Relaxed structures from a DFT study of these cases:
- HfI4 adsorbed on a full inhibitor layer of acetic acid (bound by AcOH → C2H3O2* + ½ H2; 6.7 per nm²) on bare Cu(111)
- the reaction [C2H3O2]* + HfI4 → I* + [C2H3O2]HfI3* at a full inhibitor layer of acetic acid (bound by AcOH → C2H3O2* + ½ H2; 6.7 per nm²) on bare Cu(111)
- the reaction HfI4 → HfI3* + I* at a full inhibitor layer of acetic acid (bound by AcOH → C2H3O2* + ½ H2; 6.7 per nm²) on bare Cu(111)
- HfI4 adsorbed on a full inhibitor layer of acetic acid (bound by AcOH → C2H3O2* + ½ H2; 6.7 per nm²), less one molecule per cell, on bare Cu(111)
- the reaction HfI4 → HfI3* + I* at a full inhibitor layer of acetic acid (bound by AcOH → C2H3O2* + ½ H2; 6.7 per nm²), less one molecule per cell, on bare Cu(111)
- the reaction [C2H3O2]* + HfI4 → I* + [C2H3O2]HfI3* at a full inhibitor layer of acetic acid (bound by AcOH → C2H3O2* + ½ H2; 6.7 per nm²), less one molecule per cell, on bare Cu(111)

They can include metastable forms and reference structures, such as a clean host or a free molecule. Learned potentials proposed many of the starting structures, and made any amorphous part.

A slab (C20Cu108H30HfI4O20), relaxed in r2SCAN+rVV10 with the first 54 atoms held:
183
Lattice="13.0813 0 0 -6.5407 11.3288 0 0 0 30" pbc="T T F"
Cu 2.907 0 6
Cu 7.267 0 6
Cu 11.628 0 6
Cu 0.727 1.259 6
Cu 5.087 1.259 6
Cu 9.448 1.259 6
Cu -1.454 2.518 6
Cu 2.907 2.518 6
Cu 7.267 2.518 6
Cu 0.727 3.776 6
Cu 5.087 3.776 6
Cu 9.448 3.776 6
Cu -1.454 5.035 6
Cu 2.907 5.035 6
Cu 7.267 5.035 6
Cu -3.634 6.294 6
Cu 0.727 6.294 6
Cu 5.087 6.294 6
Cu -1.454 7.553 6
Cu 2.907 7.553 6
Cu 7.267 7.553 6
Cu -3.634 8.811 6
Cu 0.727 8.811 6
Cu 5.087 8.811 6
Cu -5.814 10.07 6
Cu -1.453 10.07 6
Cu 2.907 10.07 6
Cu 1.454 0 8.056
Cu 5.814 0 8.056
Cu 10.174 0 8.056
Cu -0.727 1.259 8.056
Cu 3.634 1.259 8.056
Cu 7.994 1.259 8.056
Cu 1.454 2.518 8.056
Cu 5.814 2.518 8.056
Cu 10.174 2.518 8.056
Cu -0.727 3.776 8.056
Cu 3.634 3.776 8.056
Cu 7.994 3.776 8.056
Cu -2.907 5.035 8.056
Cu 1.454 5.035 8.056
Cu 5.814 5.035 8.056
Cu -0.727 6.294 8.056
Cu 3.634 6.294 8.056
Cu 7.994 6.294 8.056
Cu -2.907 7.553 8.056
Cu 1.454 7.553 8.056
Cu 5.814 7.553 8.056
Cu -5.087 8.811 8.056
Cu -0.727 8.811 8.056
Cu 3.634 8.811 8.056
Cu -2.907 10.07 8.056
Cu 1.454 10.07 8.056
Cu 5.814 10.07 8.056
Cu 6.516 1.244 10.069
Cu 10.904 1.243 10.136
Cu 4.341 2.492 10.137
Cu 8.734 2.503 10.084
Cu 2.158 3.737 10.085
Cu 6.544 3.744 10.079
Cu 10.896 3.757 10.147
Cu -0.02 5.002 10.122
Cu 4.362 5.016 10.077
Cu 8.693 5.008 10.087
Cu -2.183 6.272 10.072
Cu 2.16 6.288 10.091
Cu 6.519 6.284 10.124
Cu -0.005 7.537 10.055
Cu 4.35 7.54 10.14
Cu 8.692 7.559 10.083
Cu -2.209 8.804 10.124
Cu 2.196 8.801 10.084
Cu -0.023 10.047 10.051
Cu -2.204 11.315 10.119
Cu 2.199 11.313 10.091
Cu 2.166 1.248 10.155
Cu -0.001 2.489 10.169
Cu 6.532 8.796 10.153
Cu -4.385 10.05 10.163
Cu 4.363 10.061 10.154
Cu 6.539 11.312 10.19
Cu 2.898 5.031 12.017
Cu 9.437 6.267 12.007
Cu 0.723 8.813 12.028
Cu 0.71 11.28 12.01
Cu 9.424 1.252 12.132
Cu 7.281 2.435 12.07
Cu 5.118 3.745 12.089
Cu 9.409 3.8 12.149
Cu 7.245 4.982 12.126
Cu 0.709 6.294 12.104
Cu -1.444 7.536 12.064
Cu -1.433 10.039 12.127
Cu -3.622 11.293 12.143
Cu 11.586 0.002 12.212
Cu 5.108 1.241 12.167
Cu 11.62 2.523 12.177
Cu 2.937 2.553 12.193
Cu 0.725 3.794 12.165
Cu -1.514 5.028 12.182
Cu 5.017 6.271 12.165
Cu 2.847 7.521 12.156
Cu 7.267 7.474 12.165
Cu -3.62 8.749 12.196
Cu 5.062 8.78 12.163
Cu 7.253 10.016 12.238
Cu 2.858 10.054 12.164
Cu 0.755 1.247 12.251
O 6.179 4.166 13.824
O -0.313 7.158 13.754
O 8.406 1.717 13.867
O 1.124 4.292 14.045
O -0.876 10.185 14.001
O 2.939 0.001 14.071
O 5.519 1.1 14.1
O 11.577 2.461 14.121
O 3.112 3.249 14.096
O 9.045 3.847 14.125
O 4.88 5.957 14.14
O 7.72 6.938 14.055
O 2.518 7.619 14.096
O -3.435 8.095 14.082
O 5.136 8.755 14.097
O 2.344 9.861 14.063
O 11.384 0.228 14.157
O 1.081 1.244 14.215
O -1.605 5.384 14.167
O 7.133 9.763 14.199
C 8.65 2.754 14.582
C 2.169 3.898 14.634
C 5.566 5.012 14.573
C -0.893 6.329 14.553
C 8.768 7.369 14.624
C -0.844 11.293 14.614
C 2.068 0.642 14.715
C 11.517 1.352 14.713
C 2.431 8.744 14.654
C 6.123 9.222 14.722
H 9.419 5.915 15.987
C -0.658 6.571 16.011
C 8.998 6.924 16.042
C 8.407 2.603 16.055
C 2.304 4.281 16.082
C 5.711 4.816 16.051
H 2.628 5.325 16.108
H 0.593 11.141 16.137
C -0.495 11.221 16.072
C 2.279 0.692 16.204
C 11.619 1.358 16.215
H 7.328 2.544 16.206
H 0.416 6.515 16.191
C 2.389 8.777 16.158
C 6.073 9.104 16.222
H 5.403 3.8 16.302
H 6.765 4.918 16.311
H -0.98 7.585 16.253
H 3.296 1.038 16.394
H 8.831 1.664 16.408
H -0.485 0.955 16.479
H -3.38 7.581 16.546
H 5.759 8.094 16.488
H 1.345 8.762 16.479
H 2.84 9.7 16.521
H -0.933 10.329 16.518
H 10.864 0.7 16.648
H 5.727 0.789 16.601
H 11.522 2.367 16.61
H 8.815 3.443 16.614
H 3.042 3.664 16.587
H 1.336 4.208 16.576
H 5.116 5.539 16.602
H -1.182 5.843 16.625
H 8.055 6.876 16.585
H 2.899 7.91 16.575
H 5.317 9.796 16.598
H -4.343 11.008 16.601
H 1.57 1.348 16.701
H 7.035 9.34 16.674
I 4.675 2.451 19.249
I -2.64 9.479 19.169
I 1.489 10.956 19.459
Hf 5.488 0.067 20.134
I 5.315 0.055 22.788

A slab (C20Cu108H30HfI4O20), relaxed in r2SCAN+rVV10 with the first 54 atoms held:
183
Lattice="13.0813 0 0 -6.5407 11.3288 0 0 0 30" pbc="T T F"
Cu 2.907 0 6
Cu 7.267 0 6
Cu 11.628 0 6
Cu 0.727 1.259 6
Cu 5.087 1.259 6
Cu 9.448 1.259 6
Cu -1.454 2.518 6
Cu 2.907 2.518 6
Cu 7.267 2.518 6
Cu 0.727 3.776 6
Cu 5.087 3.776 6
Cu 9.448 3.776 6
Cu -1.454 5.035 6
Cu 2.907 5.035 6
Cu 7.267 5.035 6
Cu -3.634 6.294 6
Cu 0.727 6.294 6
Cu 5.087 6.294 6
Cu -1.454 7.553 6
Cu 2.907 7.553 6
Cu 7.267 7.553 6
Cu -3.634 8.811 6
Cu 0.727 8.811 6
Cu 5.087 8.811 6
Cu -5.814 10.07 6
Cu -1.453 10.07 6
Cu 2.907 10.07 6
Cu 1.454 0 8.056
Cu 5.814 0 8.056
Cu 10.174 0 8.056
Cu -0.727 1.259 8.056
Cu 3.634 1.259 8.056
Cu 7.994 1.259 8.056
Cu 1.454 2.518 8.056
Cu 5.814 2.518 8.056
Cu 10.174 2.518 8.056
Cu -0.727 3.776 8.056
Cu 3.634 3.776 8.056
Cu 7.994 3.776 8.056
Cu -2.907 5.035 8.056
Cu 1.454 5.035 8.056
Cu 5.814 5.035 8.056
Cu -0.727 6.294 8.056
Cu 3.634 6.294 8.056
Cu 7.994 6.294 8.056
Cu -2.907 7.553 8.056
Cu 1.454 7.553 8.056
Cu 5.814 7.553 8.056
Cu -5.087 8.811 8.056
Cu -0.727 8.811 8.056
Cu 3.634 8.811 8.056
Cu -2.907 10.07 8.056
Cu 1.454 10.07 8.056
Cu 5.814 10.07 8.056
Cu -0.009 7.529 10.049
Cu -0.015 10.045 10.048
Cu 6.521 1.232 10.08
Cu 10.901 1.238 10.136
Cu 4.34 2.501 10.125
Cu 8.735 2.5 10.083
Cu 2.152 3.741 10.084
Cu 6.544 3.739 10.078
Cu 10.895 3.753 10.148
Cu -0.023 4.999 10.124
Cu 4.36 5.019 10.076
Cu 8.693 5.004 10.089
Cu -2.186 6.268 10.073
Cu 2.159 6.287 10.091
Cu 6.519 6.282 10.124
Cu 4.351 7.541 10.139
Cu 8.693 7.556 10.083
Cu -2.209 8.8 10.119
Cu 2.201 8.799 10.081
Cu -2.204 11.323 10.107
Cu 2.18 11.306 10.115
Cu 2.165 1.249 10.152
Cu -0.003 2.486 10.172
Cu 6.533 8.795 10.152
Cu -4.384 10.048 10.158
Cu 4.362 10.063 10.156
Cu 6.539 11.311 10.19
Cu 2.899 5.031 12.021
Cu 9.434 6.264 12.012
Cu 0.729 8.781 12.005
Cu 9.421 1.241 12.129
Cu 7.279 2.431 12.064
Cu 5.117 3.762 12.085
Cu 7.248 4.982 12.122
Cu 0.706 6.289 12.108
Cu -1.442 7.538 12.07
Cu -1.454 10.038 12.093
Cu 0.69 11.25 12.071
Cu -3.613 11.295 12.134
Cu 11.593 0.002 12.215
Cu 5.082 1.285 12.152
Cu 11.618 2.518 12.178
Cu 2.922 2.563 12.177
Cu 0.716 3.798 12.173
Cu 9.41 3.793 12.154
Cu -1.518 5.031 12.181
Cu 5.023 6.277 12.167
Cu 2.851 7.515 12.156
Cu 7.277 7.477 12.165
Cu -3.611 8.751 12.193
Cu 5.073 8.779 12.163
Cu 2.867 10.041 12.17
Cu 7.261 10.016 12.233
Cu 0.764 1.244 12.257
O 8.361 1.715 13.843
O 6.201 4.181 13.818
O -0.35 7.185 13.785
O -0.424 10.499 13.784
O 7.777 6.935 14.045
O 5.429 1.27 14.145
O 11.595 2.46 14.122
O 3.111 3.306 14.057
O 9.057 3.821 14.137
O 1.082 4.267 14.071
O 4.9 5.968 14.146
O 2.517 7.61 14.091
O -3.413 8.148 14.101
O 5.167 8.74 14.096
O 2.471 9.859 14.089
O -3.555 11.294 14.065
O 11.42 0.226 14.164
O 1.136 1.225 14.22
O -1.618 5.384 14.161
O 7.156 9.762 14.194
C 5.813 0.157 14.552
C 8.636 2.734 14.577
C 2.155 3.909 14.629
C 5.592 5.024 14.573
C -0.905 6.324 14.563
C 8.804 7.397 14.63
C 2.122 0.616 14.714
C 11.539 1.352 14.718
C 2.49 8.735 14.663
C 6.149 9.219 14.719
C 8.396 2.551 16.045
C 5.747 4.823 16.048
H 9.446 5.953 16.011
C -0.639 6.505 16.026
C -0.571 11.213 16.014
C 2.322 4.277 16.077
H 2.659 5.317 16.106
C 9.018 6.959 16.053
C 2.347 0.677 16.201
C 11.624 1.367 16.222
H 7.317 2.521 16.204
H 0.439 6.454 16.177
C 2.437 8.738 16.168
C 6.097 9.117 16.22
H 0.465 10.925 16.204
H 5.431 3.81 16.3
H 6.804 4.915 16.3
H -0.967 7.502 16.328
H -1.209 10.367 16.274
H 3.336 1.105 16.373
H 8.795 1.589 16.362
H -0.479 0.971 16.499
H 5.793 8.108 16.5
H 1.393 8.65 16.481
H 5.703 0.753 16.613
H 11.517 2.378 16.609
H 8.833 3.361 16.626
H 3.07 3.65 16.556
H 1.367 4.206 16.595
H 5.162 5.551 16.606
H -1.14 5.742 16.616
H 8.067 6.907 16.581
H -3.374 7.625 16.567
H 2.991 7.89 16.567
H 2.836 9.674 16.556
H 5.333 9.806 16.582
H -4.187 10.991 16.603
H 10.869 0.706 16.65
H 1.598 1.281 16.706
H 7.054 9.371 16.67
I 8.366 0.055 19.35
I 4.699 2.428 19.267
I -2.072 9.381 19.257
Hf 5.824 0.173 20.148
I 5.758 0.17 22.807

A slab (C20Cu108H30O20), relaxed in r2SCAN+rVV10 with the first 54 atoms held:
178
Lattice="13.0813 0 0 -6.5407 11.3288 0 0 0 25" pbc="T T F"
Cu 2.907 0 6
Cu 7.267 0 6
Cu 11.628 0 6
Cu 0.727 1.259 6
Cu 5.087 1.259 6
Cu 9.448 1.259 6
Cu -1.454 2.518 6
Cu 2.907 2.518 6
Cu 7.267 2.518 6
Cu 0.727 3.776 6
Cu 5.087 3.776 6
Cu 9.448 3.776 6
Cu -1.454 5.035 6
Cu 2.907 5.035 6
Cu 7.267 5.035 6
Cu -3.634 6.294 6
Cu 0.727 6.294 6
Cu 5.087 6.294 6
Cu -1.454 7.553 6
Cu 2.907 7.553 6
Cu 7.267 7.553 6
Cu -3.634 8.811 6
Cu 0.727 8.811 6
Cu 5.087 8.811 6
Cu -5.814 10.07 6
Cu -1.453 10.07 6
Cu 2.907 10.07 6
Cu 1.454 0 8.056
Cu 5.814 0 8.056
Cu 10.174 0 8.056
Cu -0.727 1.259 8.056
Cu 3.634 1.259 8.056
Cu 7.994 1.259 8.056
Cu 1.454 2.518 8.056
Cu 5.814 2.518 8.056
Cu 10.174 2.518 8.056
Cu -0.727 3.776 8.056
Cu 3.634 3.776 8.056
Cu 7.994 3.776 8.056
Cu -2.907 5.035 8.056
Cu 1.454 5.035 8.056
Cu 5.814 5.035 8.056
Cu -0.727 6.294 8.056
Cu 3.634 6.294 8.056
Cu 7.994 6.294 8.056
Cu -2.907 7.553 8.056
Cu 1.454 7.553 8.056
Cu 5.814 7.553 8.056
Cu -5.087 8.811 8.056
Cu -0.727 8.811 8.056
Cu 3.634 8.811 8.056
Cu -2.907 10.07 8.056
Cu 1.454 10.07 8.056
Cu 5.814 10.07 8.056
Cu 2.164 1.242 10.089
Cu 6.521 1.247 10.104
Cu 10.867 1.254 10.123
Cu -0.039 2.492 10.127
Cu 4.338 2.517 10.11
Cu 8.695 2.516 10.13
Cu 2.149 3.764 10.074
Cu 6.525 3.77 10.132
Cu -0.032 4.989 10.113
Cu 4.364 5.023 10.082
Cu 2.165 6.289 10.066
Cu 6.565 6.295 10.098
Cu -4.336 7.547 10.131
Cu -0.02 7.535 10.115
Cu 4.359 7.526 10.116
Cu -2.172 8.796 10.144
Cu 2.176 8.798 10.091
Cu 6.517 8.785 10.069
Cu 4.342 10.05 10.085
Cu -4.351 10.062 10.092
Cu 0.005 10.05 10.117
Cu -2.177 11.298 10.085
Cu 2.184 11.307 10.103
Cu 6.515 11.311 10.087
Cu 10.879 3.77 10.158
Cu 8.716 5.029 10.172
Cu -2.178 6.265 10.162
Cu 2.904 5.034 12.044
Cu 0.72 6.234 12.045
Cu 7.258 10.044 12.036
Cu 2.92 0.008 12.1
Cu 0.697 1.154 12.107
Cu 5.042 1.266 12.094
Cu 2.84 2.541 12.101
Cu 0.714 3.692 12.147
Cu 5.1 6.302 12.117
Cu 2.942 7.47 12.121
Cu 7.288 7.579 12.115
Cu 0.742 8.782 12.138
Cu 5.066 8.763 12.124
Cu 2.896 10.033 12.144
Cu 0.749 11.319 12.108
Cu 5.052 11.325 12.109
Cu 9.383 1.235 12.155
Cu 7.168 2.533 12.153
Cu 11.577 2.454 12.178
Cu 4.991 3.769 12.164
Cu 9.386 3.758 12.197
Cu -1.446 4.977 12.237
Cu 7.232 5.052 12.165
Cu -3.639 6.305 12.201
Cu -1.435 7.55 12.19
Cu -3.568 8.88 12.167
Cu -1.358 10.078 12.167
O 2.104 8.445 13.625
O 4.576 10.079 13.599
O 3.946 0.831 13.832
O 6.203 5.761 13.829
O 7.191 8.897 13.754
O 1.64 3.056 13.944
O 0.929 5.888 13.903
O 8.416 0.571 13.965
O 0.894 0.951 14.086
O 6.925 2.232 14.114
O 11.345 2.312 14.131
O 9.482 3.564 14.141
O 4.772 4.07 14.136
O -3.586 6.544 14.143
O -1.595 7.587 14.148
O -1.032 4.892 14.232
O -3.771 9.417 14.159
O -1.132 10.5 14.153
C 4.592 0.015 14.583
C 7.649 1.353 14.63
C 1.312 2.016 14.605
C 5.469 5.008 14.581
C 0.054 5.368 14.647
C -4.935 9.191 14.556
C 10.444 2.982 14.711
C -2.606 7.092 14.719
C 2.158 8.043 14.904
C 4.724 9.861 14.915
O 2.836 7.116 15.275
O 4.929 8.762 15.369
H 10.252 0.302 15.483
H 11.987 0.434 15.511
H 0.248 8.747 15.509
H 1.532 9.931 15.624
C 1.294 8.882 15.799
C 4.618 11.096 15.756
C 5.446 5.351 16.032
C -5.272 9.285 16.011
C 4.326 0.125 16.054
C 7.576 1.164 16.119
C 1.407 2.098 16.1
C 0.38 5.365 16.114
H 4.763 6.2 16.136
C 10.496 3.111 16.211
H 1.416 5.059 16.241
C -2.638 7.149 16.222
H -5.867 10.189 16.157
H -3.282 11.306 16.211
H 6.881 0.347 16.316
H 7.171 8.449 16.294
H 4.572 1.133 16.392
H 2.319 2.621 16.388
H 10.656 4.165 16.435
H 6.436 5.664 16.356
H 8.538 0.87 16.532
H 0.56 2.683 16.458
H 0.314 6.39 16.482
H 1.362 1.11 16.551
H 7.203 2.067 16.596
H 11.293 2.51 16.642
H 9.539 2.837 16.649
H 5.084 4.512 16.622
H -2.004 6.353 16.611
H -3.648 6.999 16.594
H -2.229 8.098 16.568
H -4.373 9.334 16.618
H -1.653 10.71 16.614
H -0.296 4.73 16.68
H 1.455 8.617 16.843
H 4.623 10.829 16.811

A slab (C20Cu108H30HfI4O20), relaxed in r2SCAN+rVV10 with the first 54 atoms held:
183
Lattice="13.0813 0 0 -6.5407 11.3288 0 0 0 30" pbc="T T F"
Cu 2.907 0 6
Cu 7.267 0 6
Cu 11.628 0 6
Cu 0.727 1.259 6
Cu 5.087 1.259 6
Cu 9.448 1.259 6
Cu -1.454 2.518 6
Cu 2.907 2.518 6
Cu 7.267 2.518 6
Cu 0.727 3.776 6
Cu 5.087 3.776 6
Cu 9.448 3.776 6
Cu -1.454 5.035 6
Cu 2.907 5.035 6
Cu 7.267 5.035 6
Cu -3.634 6.294 6
Cu 0.727 6.294 6
Cu 5.087 6.294 6
Cu -1.454 7.553 6
Cu 2.907 7.553 6
Cu 7.267 7.553 6
Cu -3.634 8.811 6
Cu 0.727 8.811 6
Cu 5.087 8.811 6
Cu -5.814 10.07 6
Cu -1.453 10.07 6
Cu 2.907 10.07 6
Cu 1.454 0 8.056
Cu 5.814 0 8.056
Cu 10.174 0 8.056
Cu -0.727 1.259 8.056
Cu 3.634 1.259 8.056
Cu 7.994 1.259 8.056
Cu 1.454 2.518 8.056
Cu 5.814 2.518 8.056
Cu 10.174 2.518 8.056
Cu -0.727 3.776 8.056
Cu 3.634 3.776 8.056
Cu 7.994 3.776 8.056
Cu -2.907 5.035 8.056
Cu 1.454 5.035 8.056
Cu 5.814 5.035 8.056
Cu -0.727 6.294 8.056
Cu 3.634 6.294 8.056
Cu 7.994 6.294 8.056
Cu -2.907 7.553 8.056
Cu 1.454 7.553 8.056
Cu 5.814 7.553 8.056
Cu -5.087 8.811 8.056
Cu -0.727 8.811 8.056
Cu 3.634 8.811 8.056
Cu -2.907 10.07 8.056
Cu 1.454 10.07 8.056
Cu 5.814 10.07 8.056
Cu 8.702 -0.001 10.117
Cu 2.166 1.241 10.13
Cu 10.883 1.22 10.078
Cu -0.018 2.495 10.089
Cu 4.359 2.469 10.108
Cu 8.707 2.506 10.114
Cu 6.534 3.744 10.131
Cu 2.158 3.757 10.085
Cu 10.886 3.763 10.087
Cu -0.014 5.027 10.078
Cu 4.368 5.01 10.086
Cu 8.704 5.025 10.114
Cu -2.197 6.27 10.124
Cu 2.178 6.276 10.097
Cu 6.542 6.283 10.116
Cu -0.024 7.544 10.132
Cu 4.351 7.516 10.148
Cu 8.717 7.55 10.105
Cu -2.177 8.791 10.126
Cu 2.165 8.785 10.093
Cu 6.514 8.791 10.077
Cu 4.347 10.038 10.077
Cu -4.354 10.068 10.109
Cu 0.004 10.063 10.137
Cu 6.528 11.311 10.101
Cu 6.518 1.232 10.152
Cu -2.21 11.309 10.164
Cu 0.651 1.241 12.14
Cu 9.461 1.248 12.14
Cu 11.582 2.443 12.06
Cu 2.869 2.511 12.109
Cu 0.691 3.731 12.093
Cu 5.078 3.726 12.113
Cu 9.435 3.809 12.12
Cu -1.451 4.987 12.122
Cu 2.905 5.035 12.091
Cu 7.251 5.01 12.135
Cu 0.742 6.263 12.078
Cu 9.39 6.308 12.129
Cu 7.235 7.58 12.108
Cu -3.596 8.846 12.12
Cu 5.028 8.761 12.145
Cu -1.404 10.036 12.137
Cu 2.897 10.061 12.068
Cu 7.234 10.06 12.066
Cu 5.071 11.274 12.111
Cu 2.828 0.033 12.241
Cu 5.076 1.221 12.215
Cu 7.271 2.507 12.171
Cu 5.074 6.272 12.184
Cu -1.459 7.487 12.182
Cu 2.926 7.512 12.172
Cu 0.744 8.786 12.164
Cu 0.787 11.311 12.207
O 6.399 5.714 13.83
O 2.045 8.371 13.824
O 7.13 8.884 13.755
O 4.609 10.031 13.777
O 10.586 1.793 13.866
O -0.399 4.184 13.858
O 0.844 6.015 14.006
O 7.837 0.162 14.144
O 0.501 1.408 14.106
O 7.466 2.373 14.111
O 9.834 3.878 14.059
O 9.246 6.423 14.089
O -1.682 7.012 14.084
O -3.757 9.033 14.087
O -1.354 10.086 14.055
O 2.448 0.325 14.205
O 5.059 0.983 14.179
I 3.537 3.812 14.28
C 0.242 5.058 14.54
C -4.918 8.996 14.523
C 10.343 2.849 14.551
C 1.495 0.947 14.742
C 7.654 1.281 14.713
C -2.774 6.755 14.674
C -1.524 11.162 14.692
C 1.823 8.019 15.028
C 4.73 9.887 15.039
C 6.314 5.641 15.091
H -0.26 8.259 15.135
H 11.86 0.553 15.407
H 8.14 4.563 15.356
O 4.797 8.751 15.568
O 5.364 6.221 15.691
O 2.63 7.266 15.657
C 0.622 8.547 15.708
H 0.687 9.635 15.668
C 7.251 4.839 15.911
C 4.769 11.09 15.903
H 10.272 0.087 16.009
C 10.715 2.868 16.002
C 0.328 4.899 16.019
C -5.191 9.06 15.978
H -1.287 2.741 16.067
C 1.553 1.192 16.226
C 7.633 1.319 16.216
H 6.696 3.943 16.203
H 0.902 3.996 16.236
C -2.763 6.868 16.172
H 7.147 9.823 16.196
C -1.8 11.032 16.163
H 7.445 8.117 16.295
H -2.631 10.338 16.272
H 2.191 2.064 16.4
H -2.414 7.867 16.437
H 6.597 1.459 16.527
H 10.262 2.046 16.546
H 10.416 3.812 16.452
H -0.658 4.762 16.451
H 0.837 5.742 16.474
H 4.486 0.663 16.605
H 0.567 1.401 16.634
H 8.18 2.181 16.586
H -2.04 6.169 16.589
H -3.74 6.684 16.606
H -4.293 9.234 16.561
H 2.006 0.354 16.748
H 8.015 0.399 16.658
H 0.567 8.208 16.738
H -0.943 10.599 16.68
H 7.469 5.384 16.833
H 5.147 10.848 16.894
Hf 4.206 7.301 16.981
I 3.352 4.9 18.154
I 2.801 9.202 18.521
I 6.365 7.539 18.786

A slab (C20Cu108H30HfI4O20), relaxed in r2SCAN+rVV10 with the first 54 atoms held:
183
Lattice="13.0813 0 0 -6.5407 11.3288 0 0 0 30" pbc="T T F"
Cu 2.907 0 6
Cu 7.267 0 6
Cu 11.628 0 6
Cu 0.727 1.259 6
Cu 5.087 1.259 6
Cu 9.448 1.259 6
Cu -1.454 2.518 6
Cu 2.907 2.518 6
Cu 7.267 2.518 6
Cu 0.727 3.776 6
Cu 5.087 3.776 6
Cu 9.448 3.776 6
Cu -1.454 5.035 6
Cu 2.907 5.035 6
Cu 7.267 5.035 6
Cu -3.634 6.294 6
Cu 0.727 6.294 6
Cu 5.087 6.294 6
Cu -1.454 7.553 6
Cu 2.907 7.553 6
Cu 7.267 7.553 6
Cu -3.634 8.811 6
Cu 0.727 8.811 6
Cu 5.087 8.811 6
Cu -5.814 10.07 6
Cu -1.453 10.07 6
Cu 2.907 10.07 6
Cu 1.454 0 8.056
Cu 5.814 0 8.056
Cu 10.174 0 8.056
Cu -0.727 1.259 8.056
Cu 3.634 1.259 8.056
Cu 7.994 1.259 8.056
Cu 1.454 2.518 8.056
Cu 5.814 2.518 8.056
Cu 10.174 2.518 8.056
Cu -0.727 3.776 8.056
Cu 3.634 3.776 8.056
Cu 7.994 3.776 8.056
Cu -2.907 5.035 8.056
Cu 1.454 5.035 8.056
Cu 5.814 5.035 8.056
Cu -0.727 6.294 8.056
Cu 3.634 6.294 8.056
Cu 7.994 6.294 8.056
Cu -2.907 7.553 8.056
Cu 1.454 7.553 8.056
Cu 5.814 7.553 8.056
Cu -5.087 8.811 8.056
Cu -0.727 8.811 8.056
Cu 3.634 8.811 8.056
Cu -2.907 10.07 8.056
Cu 1.454 10.07 8.056
Cu 5.814 10.07 8.056
Cu 6.523 1.248 10.07
Cu 10.899 1.248 10.134
Cu -0.001 2.483 10.145
Cu 4.359 2.487 10.138
Cu 8.735 2.507 10.087
Cu 2.182 3.724 10.081
Cu 6.547 3.752 10.085
Cu 10.901 3.759 10.127
Cu 0.004 5.001 10.091
Cu 4.351 5.015 10.094
Cu 8.691 5.017 10.085
Cu -2.186 6.277 10.06
Cu 2.16 6.286 10.089
Cu 6.515 6.285 10.119
Cu -0.017 7.532 10.069
Cu 4.345 7.541 10.132
Cu 8.695 7.565 10.09
Cu 2.185 8.81 10.082
Cu 6.529 8.8 10.147
Cu -0.033 10.047 10.06
Cu -2.2 11.307 10.141
Cu 2.201 11.319 10.096
Cu 2.179 1.238 10.152
Cu -2.215 8.803 10.156
Cu -4.386 10.055 10.18
Cu 4.355 10.063 10.15
Cu 6.535 11.308 10.175
Cu 2.892 5.02 12.04
Cu 9.455 6.275 12.01
Cu 0.688 8.791 12.039
Cu 0.72 11.28 12.002
Cu 7.296 2.446 12.078
Cu 0.745 3.743 12.114
Cu 5.137 3.734 12.105
Cu 9.443 3.824 12.122
Cu -1.456 5.026 12.122
Cu 7.252 4.991 12.137
Cu 0.675 6.309 12.115
Cu -1.475 7.529 12.122
Cu 2.827 7.539 12.122
Cu 7.25 7.486 12.142
Cu 11.579 0.017 12.19
Cu 0.768 1.243 12.208
Cu 5.137 1.212 12.174
Cu 9.424 1.274 12.154
Cu -1.445 2.542 12.173
Cu 3.001 2.498 12.198
Cu 5.006 6.272 12.155
Cu -3.65 8.758 12.235
Cu 5.045 8.786 12.15
Cu -1.436 10.016 12.184
Cu 7.23 10.029 12.246
Cu 2.841 10.066 12.174
Cu -3.612 11.278 12.186
O 1.801 4.553 13.707
O 8.521 1.815 13.93
O 6.214 4.2 13.853
O 7.636 6.931 14.013
O 2.421 7.64 14.026
O 2.919 0.046 14.132
O 11.361 0.269 14.117
O 5.659 1.047 14.069
O 11.608 2.497 14.132
O 9.14 3.961 14.086
O 4.829 5.934 14.118
O 5.09 8.75 14.08
O 2.376 9.886 14.091
O -0.891 10.127 14.087
O 1.07 1.317 14.151
O 3.319 3.017 14.242
O -3.63 8.239 14.17
O 7.053 9.823 14.209
I -0.887 6.287 14.363
C 8.764 2.88 14.595
C 2.511 3.908 14.567
C 5.547 5.023 14.579
C 8.653 7.384 14.629
C 2.397 8.747 14.638
C -0.673 11.257 14.618
C 2.037 0.728 14.713
C 11.527 1.374 14.7
C 6.056 9.247 14.717
H 7.564 0.188 15.789
H 8.853 5.705 15.877
C 2.294 4.327 15.986
H 2.475 5.402 16.05
C 8.901 6.788 15.987
C -0.027 11.278 15.972
C 8.543 2.811 16.077
C 5.642 4.849 16.064
C 2.359 8.666 16.135
H -2.335 9.287 16.116
C 2.157 0.864 16.206
C 11.632 1.328 16.198
H 7.467 2.784 16.247
H 1.24 4.174 16.233
C 5.991 9.111 16.215
H 5.39 3.818 16.317
H 6.672 5.03 16.373
H -3.202 7.06 16.364
H 1.386 8.276 16.441
H 12.577 0.846 16.45
H 3.205 0.999 16.47
H 8.959 1.889 16.478
H 3.116 7.956 16.467
H 5.804 8.066 16.467
H -0.082 10.311 16.463
H 6.089 0.738 16.594
H 10.834 0.71 16.61
H 1.566 1.697 16.575
H 11.608 2.327 16.625
H 8.978 3.669 16.584
H 4.976 5.538 16.579
H 2.517 9.638 16.595
H 5.146 9.693 16.586
H 2.928 3.785 16.681
H 8.128 7.102 16.69
H 6.908 9.456 16.689
H -4.743 11.272 16.67
C -2.595 9.462 17.166
H -3.67 9.395 17.301
H -2.247 10.464 17.421
O -0.639 8.331 18.03
C -1.922 8.494 18.049
I -1.671 4.372 18.846
O -2.556 7.769 18.879
I 1.977 6.459 19.308
Hf -0.713 6.8 19.486
I -1.047 7.448 22.061
